Relaxed structures from a DFT study of the aqueous oxidation of the Si-Si bond of Si(SiH3)(NH2)(OH)-SiH3 (a cluster model of silicon with nitrogen) by H2O2; 3 further explicit waters, multistep oxidation

They can include metastable forms and fragments. Learned potentials proposed many of the starting structures.

The reactants' complex (17 H, 1 N, 6 O and 3 Si atoms, singlet), relaxed in B3LYP-D4 in a continuum of water:
27
pbc="F F F"
N 1.035 0.705 -0.52
Si -0.613 0.213 -1.277
O -1.131 -1.008 -0.394
Si -1.914 2.176 -1.123
Si -0.065 -0.347 -3.503
O 0.628 -2.821 0.24
O 1.865 -2.081 0.133
O 0.44 1.03 2.271
O -1.872 -0.346 2.057
O 2.201 -1.044 2.584
H 1.547 1.442 -1.02
H 1.637 -0.136 -0.472
H 1.889 -1.612 3.305
H -1.281 3.298 -1.869
H -2.087 2.588 0.296
H -3.256 1.922 -1.71
H 0.561 0.8 -4.215
H 0.877 -1.499 -3.537
H -1.305 -0.73 -4.23
H -0.073 -2.129 -0.015
H -1.878 -1.144 2.607
H -0.452 0.591 2.309
H 0.391 1.808 2.845
H 0.904 1.012 0.468
H -1.638 -0.659 1.132
H 1.581 -0.274 2.572
H 2.009 -1.758 1.068

The products' complex (17 H, 1 N, 6 O and 3 Si atoms, singlet), relaxed in B3LYP-D4 in a continuum of water:
27
pbc="F F F"
N 2.502 1.449 0.41
Si 0.799 0.225 0.247
O 0.171 1.573 -0.515
Si 0.898 0.035 2.594
Si 1.809 -2.313 -1.137
O 1.809 -0.733 -0.688
O -0.608 -0.796 0.143
O -1.891 -0.777 -2.374
O -2.838 0.205 1.298
O -2.598 1.55 -1.067
H 3.306 0.967 0.821
H 2.344 2.302 0.953
H -0.786 1.55 -0.728
H -0.076 -0.929 3.173
H 0.647 1.357 3.239
H 2.258 -0.389 3.04
H 3.118 -2.592 -1.776
H 0.73 -2.607 -2.112
H 1.648 -3.203 0.041
H -2.22 0.111 -2.111
H 2.787 1.748 -0.527
H -2.895 1.17 -0.204
H -3.51 -0.488 1.385
H -2.024 -0.257 0.964
H -1.26 -0.609 -3.09
H -0.989 -0.895 -0.759
H -3.129 2.346 -1.219

An intermediate (17 H, 1 N, 6 O and 3 Si atoms, singlet), relaxed in B3LYP-D4 in a continuum of water:
27
pbc="F F F"
N 2.93 -0.935 -0.343
Si 0.931 -0.641 0.192
O 0.741 -0.315 -1.442
Si 1.601 1.032 1.734
Si 0.799 -2.889 0.904
O -0.755 -0.241 0.7
O -1.745 -1.188 0.197
O -2.889 2.54 -1.526
O -1.905 0.113 -2.172
O -2.221 2.021 1.058
H 3.326 -0.088 -0.764
H 3.539 -1.189 0.442
H -0.172 -0.102 -1.737
H 0.733 2.24 1.685
H 3.003 1.482 1.502
H 1.54 0.499 3.125
H -0.159 -3.077 2.027
H 2.126 -3.384 1.376
H 0.386 -3.802 -0.201
H -2.349 3.269 -1.866
H 3.029 -1.676 -1.045
H -2.293 1.019 -2.042
H -1.646 1.221 0.952
H -2.295 -0.247 -2.983
H -1.963 -0.797 -0.689
H -2.643 2.456 -0.568
H -1.651 2.679 1.485
